Relaxed structures from a DFT study of the gas-phase oxidative addition Rh(C2H4)2(acac) + H2O → RhH(C2H4)2(acac)(OH); acac: acetylacetonate

They can include metastable forms and fragments. Learned potentials proposed many of the starting structures.

A free molecule (9 C, 17 H, 3 O and 1 Rh atoms, singlet), relaxed in ωB97X-D3(BJ):
30
pbc="F F F"
Rh 0.539 -0.834 0.691
C 0.863 -0.587 2.799
H 0.486 0.401 3.079
H 0.4 -1.457 3.272
C 2.097 -0.713 2.184
H 2.604 -1.681 2.172
H 2.703 0.174 1.977
C -1.955 -1.357 1.335
H -2.129 -2.02 0.485
H -1.823 -1.839 2.306
C -1.924 -0.022 1.19
H -2.087 0.451 0.217
H -1.773 0.647 2.042
C -0.834 -0.671 -3.381
H -0.106 -1.378 -3.808
H -0.993 0.158 -4.083
H -1.778 -1.22 -3.241
C -0.33 -0.206 -2.034
O -0.172 -1.141 -1.187
C -0.093 1.166 -1.833
H -0.283 1.82 -2.684
C 0.384 1.786 -0.656
C 0.596 3.284 -0.658
H 0.297 3.753 -1.604
H 0.026 3.729 0.171
H 1.662 3.491 -0.471
O 0.659 1.213 0.437
H 1.92 -0.971 0.111
O 0.525 -2.779 1.021
H 0.52 -3.2 0.154
